Relaxed structures: MnHg3Se4

In MnHg3Se4, one Mn atom in 4 was replaced by Fe, Cu or Au. All runs used one cell of 32 atoms, in which the atoms and the lattice relaxed.

MnHg3Se4 (P-43m), spin-polarized, relaxed in r2SCAN (VASP):
{"group": "P-43m", "cell": {"a": 6.107}, "sites": [["Hg", "3c", 0, 0.5, 0.5], ["Mn", "1a", 0, 0, 0], ["Se", "4e", 0.2403, 0.2403, 0.7597]]}

Fe substituting for Mn in MnHg3Se4 (P-43m), 1 in 4, spin-polarized, relaxed in r2SCAN (VASP):
{"group": "I-43m", "cell": {"a": 12.19}, "sites": [["Fe", "2a", 0, 0, 0], ["Hg", "24g", 0, 0.2486, 0.7514], ["Mn", "6b", 0, 0, 0.5], ["Se", "8c", 0.1161, 0.1161, 0.8839], ["Se", "24g", 0.1197, 0.3792, 0.6208]]}

Fe substituting for Mn in MnHg3Se4 (P-43m), 1 in 4, spin-polarized, relaxed in PBEsol (VASP):
{"group": "I-43m", "cell": {"a": 12.06}, "sites": [["Fe", "2a", 0, 0, 0], ["Hg", "24g", 0.0003, 0.2487, 0.7513], ["Mn", "6b", 0, 0, 0.5], ["Se", "8c", 0.1148, 0.1148, 0.8852], ["Se", "24g", 0.1186, 0.3805, 0.6195]]}

Cu substituting for Mn in MnHg3Se4 (P-43m), 1 in 4, spin-polarized, relaxed in r2SCAN (VASP):
{"group": "I-43m", "cell": {"a": 12.147}, "sites": [["Cu", "2a", 0, 0, 0], ["Hg", "24g", 0.0042, 0.2475, 0.7525], ["Mn", "6b", 0, 0, 0.5], ["Se", "8c", 0.1142, 0.1142, 0.8858], ["Se", "24g", 0.1201, 0.1201, 0.3796]]}

Cu substituting for Mn in MnHg3Se4 (P-43m), 1 in 4, spin-polarized, relaxed in PBEsol (VASP):
{"group": "I-43m", "cell": {"a": 12.022}, "sites": [["Cu", "2a", 0, 0, 0], ["Hg", "24g", 0.0046, 0.2482, 0.7518], ["Mn", "6b", 0, 0, 0.5], ["Se", "8c", 0.1142, 0.1142, 0.8858], ["Se", "24g", 0.1183, 0.1183, 0.3808]]}

Au substituting for Mn in MnHg3Se4 (P-43m), 1 in 4, spin-polarized, relaxed in r2SCAN (VASP):
{"group": "I-43m", "cell": {"a": 12.211}, "sites": [["Au", "2a", 0, 0, 0], ["Hg", "24g", 0.0039, 0.2506, 0.7494], ["Mn", "6b", 0, 0, 0.5], ["Se", "8c", 0.1214, 0.1214, 0.8786], ["Se", "24g", 0.1188, 0.1188, 0.3784]]}

Au substituting for Mn in MnHg3Se4 (P-43m), 1 in 4, spin-polarized, relaxed in PBEsol (VASP):
{"group": "I-43m", "cell": {"a": 12.084}, "sites": [["Au", "2a", 0, 0, 0], ["Hg", "24g", 0.0046, 0.2514, 0.7486], ["Mn", "6b", 0, 0, 0.5], ["Se", "8c", 0.1214, 0.1214, 0.8786], ["Se", "24g", 0.1169, 0.1169, 0.3794]]}
